Relaxed structures from a DFT study of interstitial H in a stack of amorphous Al2O3 between Ru(0001) electrodes

They can include metastable forms and reference structures, such as a clean host or a free molecule. Learned potentials proposed many of the starting structures, and made any amorphous part.

A periodic cell (Al56HO84Ru75), relaxed in r2SCAN:
216
Lattice="9.7515 0 0 0.3751 9.7442 0 0.039 -0.5959 27.3026" pbc="T T T"
Ru 3.339 0.408 0.029
Ru 8.574 1.7 0.013
Ru 1.435 2.362 0.041
Ru 4.011 2.958 0.021
Ru 9.351 4.262 0.011
Ru 2.146 4.996 0.045
Ru 0.334 6.841 0.03
Ru 2.952 7.557 0.001
Ru 5.523 8.21 0.045
Ru 5.953 1.03 0.061
Ru 8.181 3.206 2.046
Ru 6.319 5.165 2.028
Ru 4.809 -0.045 2.074
Ru 7.449 0.605 2.074
Ru 0.308 1.246 2.059
Ru 2.938 1.919 2.117
Ru 5.554 2.581 2.08
Ru 1.035 3.849 2.131
Ru 3.68 4.497 2.096
Ru 8.941 5.809 2.08
Ru 1.809 6.47 2.081
Ru 4.423 7.091 2.076
Ru 7.07 7.757 2.05
Ru 9.694 8.399 2.062
Ru 2.554 9.063 2.053
Ru 3.302 0.396 4.216
Ru 5.943 1.057 4.218
Ru 8.569 1.7 4.211
Ru 1.441 2.335 4.247
Ru 4.066 2.999 4.222
Ru 6.691 3.647 4.204
Ru 9.301 4.294 4.223
Ru 2.186 4.941 4.234
Ru 4.823 5.597 4.207
Ru 7.434 6.243 4.22
Ru 0.293 6.898 4.224
Ru 2.94 7.562 4.204
Ru 5.564 8.188 4.21
Ru 8.199 8.845 4.212
Ru 1.062 9.489 4.228
Ru 4.801 -0.037 6.318
Ru 5.581 2.558 6.346
Ru 6.306 5.151 6.341
Ru 1.795 6.476 6.332
Ru 7.428 0.626 6.359
Ru 0.3 1.259 6.388
Ru 2.936 1.904 6.399
Ru 8.195 3.211 6.386
Ru 1.04 3.854 6.388
Ru 3.685 4.514 6.356
Ru 8.938 5.799 6.36
Ru 4.435 7.096 6.357
Ru 7.051 7.745 6.381
Ru 9.685 8.401 6.376
Ru 2.55 9.07 6.382
Ru 3.311 0.373 8.441
Ru 5.878 1.007 8.403
Ru 8.567 1.636 8.441
Ru 4.065 3.025 8.397
Ru 6.657 3.639 8.405
Ru 4.821 5.625 8.399
Ru 7.448 6.249 8.422
Ru 2.91 7.525 8.417
Ru 5.529 8.192 8.43
Ru 8.203 8.817 8.401
Ru 1.088 9.485 8.418
Ru 1.463 2.33 8.457
Ru 9.311 4.31 8.453
Ru 2.209 4.959 8.454
Ru 0.285 6.898 8.471
H 1.776 6.355 9.523
O 4.775 -0.052 9.934
O 6.267 3.405 10.296
O 8.653 1.121 10.483
Al 2.692 3.992 10.676
Al 7.848 7.203 10.804
O 1.571 2.494 11.048
Al 9.541 2.481 11.114
O 8.939 4.181 11.11
O 7.299 8.793 11.334
Al 7.12 4.427 11.379
O 6.603 6.12 11.641
Al 5.264 -0.074 11.656
O 4.001 3.628 11.892
Al 7.891 0.474 11.975
O 1.876 5.024 11.967
Al 9.914 5.2 12.219
O 9.1 6.763 12.152
O 3.935 1.045 12.446
O 6.328 1.204 12.352
Al 2.351 1.789 12.467
O 9.132 1.943 12.783
Al 5.335 2.65 12.761
O 4.946 8.44 12.77
O 6.902 3.638 12.931
Al 5.702 6.836 13.011
O 1.627 0.347 13.196
Al 3.119 4.559 13.25
O 9.013 9.233 13.295
O 4.289 5.933 13.473
Al 8.756 7.568 13.737
Al 3.68 9.441 13.679
O 2.365 2.919 13.792
O 9.475 4.487 13.804
Al 9.747 0.66 14.023
Al 8.179 3.199 14.168
O 7.053 7.198 14.222
O 4.851 3.183 14.421
O 2.347 5.235 14.754
O 10.007 6.994 14.892
O 3.287 8.165 14.937
O 8.546 1.628 15.106
Al 0.637 5.216 15.146
O 3.695 0.727 15.184
Al 3.337 2.494 15.25
Al 3.637 6.394 15.194
O 0.564 -0.147 15.555
O 7.356 4.012 15.602
O 5.276 5.943 15.827
Al 5.564 4.135 15.886
Al 6.65 7.3 16.005
Al 1.21 7.907 16.109
O 1.879 2.316 16.416
O 7.956 8.647 16.42
Al 3.854 9.194 16.371
Al 7.747 0.697 16.467
O 3.968 3.553 16.623
O 9.79 4.758 16.646
O 6.238 1.417 16.838
O 2.574 6.805 16.751
Al 0.893 0.981 16.869
O 5.311 8.348 16.876
Al 8.137 4.586 17.155
O 7.526 6.347 17.342
O 2.138 -0.188 17.591
O 0.462 8.008 17.725
O 9.088 1.181 17.752
Al 2.684 3.089 17.811
O 6.187 3.988 17.81
Al 8.519 7.672 18.116
Al 5.641 2.276 18.167
Al 2.982 6.256 18.348
Al 5.647 7.881 18.546
O 3.911 1.966 18.65
O 4.726 6.357 18.605
O 8.636 3.94 18.837
O 2.549 4.638 18.811
O 1.251 2.554 18.999
O 7.227 8.572 19.022
Al 1.537 8.747 18.982
Al 9.226 2.257 19.213
Al 5.631 4.988 19.162
O 6.622 1.667 19.611
O 2.55 7.425 19.576
O 4.908 8.914 19.736
O 9.044 6.795 19.771
Al 1.663 3.874 20.138
O 10.048 9.159 20.147
Al 8.514 5.134 20.233
O 6.75 5.858 20.177
Al 6.131 0.007 20.269
Al 3.421 1.464 20.264
O 5.026 3.834 20.274
O 2.245 0.153 20.472
Al 3.58 8.233 20.815
Al 6.258 2.871 20.935
O 9.419 1.821 21.034
Al 8.897 8.067 21.064
O 2.696 2.873 21.151
O 7.774 3.805 21.199
O 0.528 4.753 21.158
O 4.82 1.014 21.294
O 7.264 -0.428 21.572
Al 0.716 0.366 21.55
O 4.878 7.299 21.807
Al 6.299 6.217 21.853
O 7.96 6.779 22.289
O 2.588 8.069 22.312
Al 8.423 2.604 22.363
O 6.494 2.364 22.608
O 9.887 8.797 22.579
Al 2.647 2.722 22.886
Al 0.595 4.796 22.948
O 1.647 1.272 23.013
Al 5.027 0.937 23.064
O 5.953 5.058 23.138
Al 7.943 -0.164 23.335
Al 4.122 7.742 23.406
O 4.209 2.434 23.585
O 9.11 3.76 23.567
O 2.142 4.239 23.58
Al 1.448 7.768 23.645
O 3.779 -0.225 23.726
O 8.665 1.391 23.703
O 0.401 6.342 23.729
Al 5.655 3.448 23.886
O 6.286 0.212 23.97
Al 8.461 6.7 24.008
O 2.963 6.761 24.366
O 5.623 7.429 24.372
Al 2.275 0.403 24.453
O 8.272 8.305 24.664
Al 5.926 5.793 24.887
Al 8.556 2.681 25.001
Al 2.88 5.122 25.035
O 1.509 8.944 24.963
O 4.625 4.6 25.109
O 6.809 3.044 25.151
O 7.648 5.704 25.154
Al 6.545 8.734 25.206
O 2.81 1.35 25.822
Ru 1.108 8.865 27.223
Ru 6.721 3.027 27.268
Ru 4.814 4.954 27.298
Ru 7.531 5.673 27.288
Ru 8.257 8.283 27.285

A periodic cell (Al56HO84Ru75), relaxed in r2SCAN:
216
Lattice="9.7515 0 0 0.3751 9.7442 0 0.039 -0.5959 27.3026" pbc="T T T"
Ru 3.35 0.407 0.028
Ru 8.583 1.7 0.013
Ru 1.444 2.359 0.041
Ru 4.022 2.956 0.025
Ru 9.359 4.262 0.011
Ru 2.153 4.992 0.05
Ru 4.782 5.548 -0.003
Ru 0.345 6.84 0.033
Ru 2.958 7.554 0.002
Ru 5.532 8.207 0.045
Ru 5.961 1.03 0.062
Ru 8.19 3.204 2.047
Ru 6.329 5.165 2.03
Ru 7.08 7.755 2.05
Ru 7.459 0.604 2.076
Ru 0.316 1.245 2.061
Ru 2.946 1.918 2.118
Ru 5.562 2.579 2.081
Ru 1.044 3.847 2.133
Ru 3.691 4.496 2.099
Ru 8.95 5.808 2.079
Ru 1.821 6.468 2.081
Ru 4.433 7.089 2.078
Ru 9.704 8.399 2.061
Ru 2.562 9.063 2.052
Ru 5.195 9.698 2.073
Ru 3.315 0.395 4.213
Ru 5.954 1.057 4.218
Ru 8.581 1.698 4.21
Ru 1.454 2.335 4.247
Ru 4.077 2.998 4.225
Ru 6.701 3.646 4.203
Ru 9.309 4.297 4.222
Ru 2.2 4.938 4.236
Ru 4.832 5.594 4.21
Ru 7.444 6.244 4.22
Ru 0.304 6.896 4.221
Ru 2.95 7.561 4.204
Ru 5.575 8.187 4.214
Ru 8.208 8.844 4.212
Ru 1.071 9.488 4.226
Ru 4.814 -0.036 6.318
Ru 5.595 2.556 6.344
Ru 6.324 5.152 6.34
Ru 1.81 6.475 6.335
Ru 7.443 0.627 6.357
Ru 0.312 1.259 6.385
Ru 2.948 1.906 6.405
Ru 8.211 3.213 6.381
Ru 1.054 3.856 6.397
Ru 3.7 4.513 6.367
Ru 8.956 5.8 6.365
Ru 4.446 7.095 6.364
Ru 7.068 7.744 6.381
Ru 9.703 8.4 6.376
Ru 2.56 9.074 6.376
Ru 3.327 0.37 8.44
Ru 5.893 1.006 8.404
Ru 8.577 1.635 8.439
Ru 4.088 3.004 8.406
Ru 6.67 3.642 8.397
Ru 4.85 5.632 8.411
Ru 7.462 6.252 8.427
Ru 0.307 6.893 8.444
Ru 2.913 7.529 8.41
Ru 5.551 8.203 8.427
Ru 8.22 8.819 8.402
Ru 1.097 9.47 8.419
Ru 1.472 2.325 8.462
Ru 9.333 4.329 8.466
Ru 2.219 4.954 8.457
H 3.223 6.011 9.538
O 4.777 -0.048 9.937
O 6.216 3.423 10.28
O 8.631 1.115 10.483
Al 2.65 3.964 10.675
Al 7.819 7.2 10.805
O 1.547 2.477 11.057
Al 9.517 2.474 11.114
O 8.912 4.173 11.107
O 7.279 8.786 11.348
Al 7.091 4.425 11.368
O 6.578 6.117 11.642
Al 5.249 -0.077 11.663
O 3.971 3.623 11.886
Al 7.874 0.469 11.978
O 1.848 5.02 11.952
O 9.08 6.761 12.146
Al 9.886 5.196 12.212
O 3.92 1.043 12.45
O 6.312 1.204 12.351
Al 2.335 1.784 12.475
O 9.11 1.94 12.785
Al 5.313 2.647 12.758
O 4.928 8.437 12.777
O 6.88 3.636 12.921
Al 5.685 6.833 13.015
O 1.611 0.344 13.203
Al 3.093 4.563 13.24
O 9 9.23 13.296
O 4.27 5.929 13.471
Al 8.742 7.565 13.733
Al 3.663 9.438 13.683
O 2.35 2.92 13.795
O 9.455 4.486 13.799
Al 9.73 0.658 14.027
Al 8.16 3.195 14.16
O 7.04 7.196 14.221
O 4.839 3.177 14.42
O 2.326 5.24 14.745
O 9.993 6.993 14.89
O 3.266 8.163 14.944
O 8.531 1.626 15.107
Al 0.618 5.215 15.141
O 3.683 0.724 15.185
Al 3.326 2.494 15.25
Al 3.621 6.388 15.194
O 0.55 -0.147 15.559
O 7.341 4.011 15.595
O 5.264 5.942 15.822
Al 5.552 4.133 15.881
Al 6.641 7.298 16.005
Al 1.207 7.904 16.103
O 1.872 2.313 16.42
O 7.947 8.643 16.421
Al 3.846 9.193 16.374
Al 7.739 0.693 16.469
O 3.956 3.558 16.62
O 9.776 4.751 16.641
O 6.23 1.412 16.843
O 2.566 6.795 16.752
Al 0.885 0.978 16.872
O 5.303 8.346 16.875
Al 8.124 4.581 17.153
O 7.517 6.344 17.341
O 2.132 -0.191 17.593
O 0.458 8.003 17.721
O 9.081 1.179 17.754
Al 2.679 3.088 17.813
O 6.183 3.987 17.807
Al 8.514 7.668 18.113
Al 5.64 2.276 18.172
Al 2.982 6.252 18.349
Al 5.644 7.881 18.546
O 3.909 1.965 18.65
O 4.726 6.356 18.606
O 8.63 3.939 18.837
O 2.549 4.635 18.815
O 1.247 2.553 19.001
O 7.225 8.57 19.021
Al 1.532 8.739 18.978
Al 9.221 2.256 19.215
Al 5.633 4.988 19.162
O 6.629 1.666 19.612
O 2.551 7.424 19.576
O 4.907 8.916 19.736
O 9.044 6.794 19.77
Al 1.663 3.871 20.141
O 10.05 9.158 20.147
Al 8.515 5.132 20.233
O 6.751 5.856 20.178
Al 6.134 0.005 20.269
Al 3.424 1.463 20.266
O 5.03 3.827 20.269
O 2.249 0.153 20.479
Al 3.58 8.233 20.816
Al 6.262 2.869 20.937
O 9.42 1.82 21.036
Al 8.9 8.065 21.065
O 2.698 2.872 21.153
O 7.778 3.804 21.201
O 0.529 4.752 21.159
O 4.826 1.015 21.294
O 7.267 -0.431 21.573
Al 0.719 0.366 21.551
O 4.882 7.3 21.806
Al 6.303 6.219 21.854
O 7.965 6.778 22.29
O 2.591 8.064 22.314
Al 8.426 2.604 22.366
O 6.498 2.364 22.61
O 9.891 8.797 22.58
Al 2.651 2.722 22.888
Al 0.6 4.795 22.95
O 1.65 1.273 23.016
Al 5.032 0.937 23.065
O 5.955 5.058 23.138
Al 7.947 -0.165 23.336
Al 4.126 7.742 23.406
O 4.214 2.434 23.586
O 9.115 3.759 23.57
O 2.148 4.24 23.582
Al 1.453 7.768 23.648
O 3.783 -0.225 23.724
O 8.669 1.39 23.704
O 0.406 6.342 23.73
Al 5.659 3.448 23.888
O 6.29 0.211 23.971
Al 8.466 6.7 24.009
O 2.969 6.762 24.37
O 5.629 7.43 24.369
Al 2.281 0.404 24.454
O 8.277 8.304 24.665
Al 5.93 5.793 24.886
Al 8.561 2.679 25.003
Al 2.885 5.122 25.037
O 1.515 8.944 24.965
O 4.631 4.6 25.112
O 6.814 3.043 25.152
O 7.651 5.703 25.153
Al 6.55 8.732 25.207
O 2.817 1.352 25.822
Ru 1.117 8.863 27.223
Ru 6.727 3.026 27.269
Ru 7.539 5.671 27.286
Ru 8.264 8.281 27.286

A periodic cell (Al56HO84Ru75), relaxed in r2SCAN:
216
Lattice="9.7515 0 0 0.3751 9.7442 0 0.039 -0.5959 27.3026" pbc="T T T"
Ru 3.333 0.398 0.031
Ru 8.567 1.688 0.016
Ru 1.427 2.348 0.042
Ru 4.006 2.945 0.025
Ru 9.345 4.251 0.012
Ru 2.139 4.985 0.049
Ru 0.328 6.828 0.032
Ru 2.943 7.545 0.003
Ru 5.516 8.197 0.046
Ru 5.945 1.02 0.064
Ru 8.173 3.193 2.047
Ru 6.312 5.153 2.031
Ru 7.062 7.744 2.05
Ru 7.44 0.593 2.077
Ru 0.299 1.234 2.063
Ru 2.93 1.904 2.119
Ru 5.546 2.568 2.085
Ru 1.026 3.835 2.132
Ru 3.675 4.484 2.097
Ru 8.934 5.796 2.082
Ru 1.803 6.459 2.08
Ru 4.416 7.077 2.077
Ru 9.689 8.389 2.065
Ru 2.545 9.052 2.058
Ru 5.175 9.686 2.077
Ru 3.293 0.382 4.226
Ru 5.933 1.044 4.221
Ru 8.561 1.686 4.215
Ru 1.435 2.321 4.248
Ru 4.056 2.981 4.225
Ru 6.682 3.637 4.207
Ru 9.291 4.282 4.227
Ru 2.178 4.929 4.229
Ru 4.814 5.585 4.211
Ru 7.425 6.232 4.223
Ru 0.285 6.883 4.22
Ru 2.933 7.549 4.21
Ru 5.556 8.175 4.212
Ru 8.191 8.83 4.214
Ru 1.053 9.478 4.235
Ru 4.796 -0.054 6.32
Ru 5.572 2.548 6.346
Ru 6.299 5.137 6.34
Ru 1.784 6.455 6.326
Ru 7.418 0.612 6.357
Ru 0.288 1.252 6.385
Ru 2.928 1.889 6.404
Ru 8.184 3.198 6.384
Ru 1.036 3.843 6.393
Ru 3.675 4.502 6.359
Ru 8.936 5.79 6.375
Ru 4.427 7.082 6.369
Ru 7.043 7.731 6.387
Ru 9.674 8.384 6.373
Ru 2.537 9.054 6.391
Ru 5.876 0.997 8.399
Ru 8.558 1.62 8.439
Ru 4.056 3.006 8.398
Ru 6.648 3.627 8.404
Ru 2.207 4.96 8.42
Ru 4.796 5.614 8.409
Ru 7.436 6.235 8.428
Ru 10.033 6.859 8.444
Ru 2.896 7.474 8.434
Ru 5.53 8.175 8.438
Ru 8.199 8.804 8.405
Ru 1.056 9.469 8.441
Ru 3.318 0.364 8.484
Ru 1.448 2.328 8.454
Ru 9.321 4.31 8.467
H 2.493 8.993 9.508
O 4.826 -0.042 9.938
O 6.268 3.403 10.3
O 8.661 1.123 10.482
Al 2.703 4.011 10.664
Al 7.846 7.208 10.804
O 1.581 2.506 11.04
Al 9.551 2.485 11.107
O 8.944 4.184 11.103
O 7.313 8.797 11.346
Al 7.125 4.432 11.372
O 6.606 6.125 11.639
Al 5.283 -0.064 11.667
O 4.005 3.638 11.888
Al 7.906 0.482 11.98
O 1.883 5.044 11.95
O 9.106 6.769 12.144
Al 9.919 5.207 12.209
O 3.948 1.055 12.441
O 6.344 1.212 12.364
Al 2.365 1.803 12.459
O 9.142 1.949 12.778
Al 5.345 2.66 12.758
O 4.955 8.449 12.771
O 6.909 3.65 12.928
Al 5.709 6.843 13.01
O 1.639 0.362 13.193
Al 3.121 4.573 13.241
O 9.029 9.24 13.296
O 4.295 5.941 13.47
Al 3.312 -0.292 13.676
Al 8.764 7.575 13.73
O 2.374 2.931 13.786
O 9.483 4.495 13.796
Al 9.761 0.67 14.021
Al 8.185 3.209 14.165
O 7.062 7.206 14.218
O 4.862 3.189 14.42
O 2.351 5.248 14.746
O 10.011 7.001 14.89
O 3.294 8.174 14.935
O 8.557 1.638 15.103
Al 0.642 5.224 15.141
O 3.702 0.736 15.182
Al 3.344 2.505 15.245
Al 3.642 6.403 15.19
O 0.573 -0.139 15.554
O 7.362 4.021 15.6
O 5.283 5.952 15.823
Al 5.571 4.143 15.883
Al 6.658 7.309 16.002
Al 1.215 7.914 16.107
O 1.886 2.324 16.414
O 7.963 8.655 16.419
Al 3.86 9.202 16.369
Al 7.755 0.705 16.463
O 3.971 3.566 16.619
O 9.797 4.764 16.642
O 2.58 6.812 16.747
O 6.246 1.425 16.836
Al 0.901 0.989 16.868
O 5.317 8.356 16.874
Al 8.144 4.594 17.153
O 7.533 6.355 17.34
O 2.146 -0.181 17.591
O 9.095 1.188 17.75
O 0.469 8.015 17.724
Al 2.69 3.098 17.808
O 6.192 3.994 17.809
Al 8.525 7.68 18.114
Al 5.647 2.282 18.165
Al 2.987 6.263 18.345
Al 5.652 7.887 18.544
O 3.917 1.974 18.648
O 4.731 6.363 18.601
O 8.642 3.947 18.836
O 2.554 4.646 18.81
O 1.258 2.561 18.999
O 7.231 8.579 19.021
Al 1.543 8.754 18.981
Al 9.232 2.264 19.212
Al 5.635 4.994 19.16
O 6.625 1.673 19.611
O 2.556 7.431 19.575
O 4.912 8.917 19.737
O 9.048 6.8 19.77
Al 1.669 3.882 20.138
O 10.052 9.164 20.146
Al 8.518 5.139 20.232
O 6.753 5.863 20.176
Al 6.135 0.013 20.268
Al 3.423 1.471 20.262
O 5.029 3.842 20.274
O 2.249 0.159 20.472
Al 3.584 8.238 20.816
Al 6.26 2.877 20.935
O 9.421 1.826 21.034
Al 8.9 8.072 21.062
O 2.699 2.878 21.152
O 7.777 3.81 21.198
O 0.531 4.758 21.159
O 4.821 1.018 21.293
Al 0.719 0.37 21.549
O 7.267 -0.424 21.571
O 4.882 7.304 21.811
Al 6.301 6.22 21.852
O 7.96 6.783 22.291
O 2.59 8.072 22.312
Al 8.424 2.608 22.363
O 6.495 2.369 22.607
O 9.889 8.8 22.578
Al 2.648 2.725 22.887
Al 0.596 4.798 22.95
O 1.647 1.275 23.013
Al 5.027 0.939 23.063
O 5.952 5.062 23.139
Al 7.944 -0.163 23.334
Al 4.122 7.745 23.409
O 4.21 2.436 23.586
O 9.109 3.763 23.569
O 2.141 4.24 23.584
Al 1.448 7.77 23.644
O 3.779 -0.222 23.726
O 8.665 1.393 23.703
O 0.401 6.344 23.73
Al 5.656 3.45 23.886
O 6.286 0.212 23.967
Al 8.46 6.702 24.009
O 2.962 6.762 24.366
O 5.619 7.433 24.383
Al 2.273 0.404 24.452
O 8.272 8.307 24.664
Al 5.924 5.794 24.888
Al 8.555 2.683 25.002
Al 2.879 5.125 25.038
O 1.508 8.944 24.963
O 4.624 4.601 25.111
O 6.807 3.043 25.152
O 7.646 5.705 25.154
Al 6.547 8.74 25.209
O 2.805 1.348 25.824
Ru 1.103 8.855 27.224
Ru 6.714 3.015 27.271
Ru 4.808 4.945 27.299
Ru 7.523 5.663 27.288
Ru 8.251 8.27 27.29

A periodic cell (Al56HO84Ru75), relaxed in r2SCAN:
216
Lattice="9.7515 0 0 0.3751 9.7442 0 0.039 -0.5959 27.3026" pbc="T T T"
Ru 3.347 0.388 0.03
Ru 8.578 1.681 0.013
Ru 1.436 2.341 0.042
Ru 4.015 2.937 0.025
Ru 9.356 4.241 0.01
Ru 2.149 4.974 0.046
Ru 0.338 6.819 0.026
Ru 2.954 7.536 0.002
Ru 5.524 8.19 0.044
Ru 5.955 1.012 0.063
Ru 8.184 3.184 2.045
Ru 6.323 5.144 2.03
Ru 7.073 7.736 2.048
Ru 7.453 0.585 2.074
Ru 0.31 1.225 2.06
Ru 2.94 1.895 2.119
Ru 5.558 2.56 2.082
Ru 1.038 3.826 2.132
Ru 3.687 4.476 2.094
Ru 8.946 5.786 2.078
Ru 1.814 6.448 2.075
Ru 4.429 7.067 2.074
Ru 9.7 8.378 2.058
Ru 2.557 9.044 2.055
Ru 5.188 9.677 2.076
Ru 3.308 0.372 4.222
Ru 5.946 1.036 4.215
Ru 8.574 1.677 4.214
Ru 1.445 2.31 4.247
Ru 4.072 2.973 4.224
Ru 6.694 3.624 4.206
Ru 9.301 4.27 4.223
Ru 2.191 4.916 4.225
Ru 4.827 5.575 4.209
Ru 7.438 6.223 4.218
Ru 0.3 6.871 4.214
Ru 2.946 7.536 4.203
Ru 5.567 8.162 4.205
Ru 8.201 8.822 4.205
Ru 1.064 9.466 4.232
Ru 4.822 -0.066 6.307
Ru 5.584 2.533 6.348
Ru 6.316 5.126 6.338
Ru 1.798 6.445 6.328
Ru 7.432 0.602 6.358
Ru 0.298 1.237 6.388
Ru 2.939 1.882 6.405
Ru 8.196 3.186 6.383
Ru 1.044 3.834 6.389
Ru 3.687 4.492 6.357
Ru 8.947 5.777 6.365
Ru 4.438 7.077 6.368
Ru 7.055 7.721 6.384
Ru 9.681 8.368 6.36
Ru 2.55 9.037 6.386
Ru 5.885 0.985 8.403
Ru 8.56 1.615 8.446
Ru 4.073 3.006 8.401
Ru 6.659 3.618 8.404
Ru 2.215 4.941 8.42
Ru 4.814 5.603 8.404
Ru 7.449 6.233 8.426
Ru 0.311 6.858 8.441
Ru 2.901 7.46 8.404
Ru 5.538 8.173 8.435
Ru 8.21 8.794 8.403
Ru 1.08 9.435 8.425
Ru 3.316 0.346 8.457
Ru 1.449 2.319 8.45
Ru 9.333 4.305 8.465
H 1.892 0.601 9.523
O 4.801 -0.064 9.934
O 6.242 3.431 10.297
O 8.622 1.163 10.496
Al 2.672 4.044 10.686
Al 7.825 7.23 10.808
Al 9.522 2.512 11.13
O 1.546 2.571 11.098
O 8.922 4.211 11.108
Al 7.103 4.455 11.374
O 7.285 8.814 11.357
O 6.582 6.146 11.64
Al 5.25 -0.05 11.668
O 3.987 3.667 11.899
Al 7.874 0.501 11.987
O 1.87 5.092 11.968
O 9.083 6.791 12.149
Al 9.901 5.233 12.215
O 3.912 1.067 12.435
O 6.309 1.231 12.364
Al 2.339 1.83 12.483
O 9.107 1.972 12.797
Al 5.326 2.687 12.763
O 4.929 8.465 12.781
O 6.891 3.671 12.929
Al 5.693 6.864 13.016
O 1.61 0.387 13.209
Al 3.103 4.601 13.253
O 9.002 9.26 13.303
O 4.283 5.96 13.485
Al 3.284 -0.276 13.681
Al 8.747 7.594 13.738
O 2.365 2.958 13.806
O 9.467 4.513 13.799
Al 9.732 0.688 14.035
Al 8.169 3.223 14.166
O 7.045 7.221 14.223
O 4.855 3.198 14.431
O 2.335 5.271 14.758
O 9.998 7.02 14.892
O 3.261 8.191 14.947
O 8.536 1.654 15.118
Al 0.626 5.242 15.144
O 3.69 0.749 15.184
Al 3.631 6.419 15.204
Al 3.338 2.519 15.256
O 0.551 -0.123 15.563
O 7.351 4.037 15.602
O 5.271 5.964 15.833
Al 5.561 4.156 15.89
Al 6.646 7.318 16.008
Al 1.216 7.93 16.105
O 1.878 2.332 16.423
O 7.949 8.663 16.425
Al 3.85 9.219 16.375
Al 7.742 0.713 16.473
O 3.961 3.58 16.628
O 9.786 4.776 16.646
O 6.231 1.428 16.846
O 2.574 6.823 16.76
Al 0.888 1 16.878
O 5.304 8.366 16.877
Al 8.134 4.603 17.157
O 7.522 6.362 17.344
O 2.134 -0.171 17.596
O 0.461 8.021 17.723
O 9.082 1.195 17.76
Al 2.682 3.106 17.816
O 6.186 4.001 17.812
Al 8.518 7.685 18.115
Al 5.64 2.29 18.174
Al 2.982 6.268 18.353
Al 5.645 7.895 18.546
O 4.726 6.371 18.61
O 3.909 1.979 18.653
O 8.634 3.954 18.839
O 2.549 4.651 18.82
O 1.249 2.566 19.004
O 7.225 8.583 19.024
Al 1.534 8.756 18.982
Al 9.223 2.271 19.218
Al 5.631 5.001 19.165
O 6.623 1.678 19.616
O 2.548 7.436 19.58
O 4.906 8.926 19.739
O 9.044 6.805 19.771
Al 1.664 3.883 20.145
O 10.047 9.168 20.149
Al 8.515 5.144 20.236
O 6.752 5.866 20.181
Al 6.132 0.017 20.271
Al 3.421 1.471 20.266
O 5.027 3.844 20.276
O 2.245 0.162 20.478
Al 3.58 8.241 20.818
Al 6.258 2.882 20.939
O 9.419 1.828 21.039
Al 8.897 8.074 21.064
O 2.696 2.879 21.157
O 7.777 3.812 21.202
O 0.528 4.761 21.163
O 4.819 1.021 21.297
O 7.265 -0.423 21.574
Al 0.715 0.372 21.553
O 4.88 7.305 21.808
Al 6.299 6.222 21.856
O 7.96 6.784 22.293
O 2.589 8.071 22.315
Al 8.421 2.608 22.366
O 6.495 2.369 22.61
O 9.887 8.799 22.581
Al 2.648 2.723 22.891
O 1.647 1.273 23.018
Al 0.596 4.796 22.953
Al 5.028 0.938 23.066
O 5.95 5.06 23.139
Al 7.944 -0.164 23.337
Al 4.122 7.742 23.407
O 4.21 2.434 23.59
O 9.11 3.761 23.571
O 2.142 4.238 23.587
Al 1.449 7.767 23.646
O 3.781 -0.225 23.727
O 8.666 1.391 23.705
O 0.402 6.342 23.734
Al 5.656 3.448 23.89
O 6.287 0.211 23.97
Al 8.461 6.701 24.01
O 2.965 6.758 24.366
O 5.622 7.43 24.376
Al 2.276 0.4 24.454
O 8.272 8.305 24.668
Al 5.925 5.793 24.888
Al 8.558 2.681 25.003
Al 2.883 5.121 25.038
O 1.511 8.94 24.965
O 4.627 4.596 25.111
O 6.81 3.039 25.152
O 7.646 5.7 25.152
Al 6.546 8.735 25.208
O 2.813 1.338 25.826
Ru 1.112 8.848 27.226
Ru 6.723 3.007 27.269
Ru 4.818 4.937 27.298
Ru 7.533 5.655 27.286
Ru 8.261 8.262 27.283
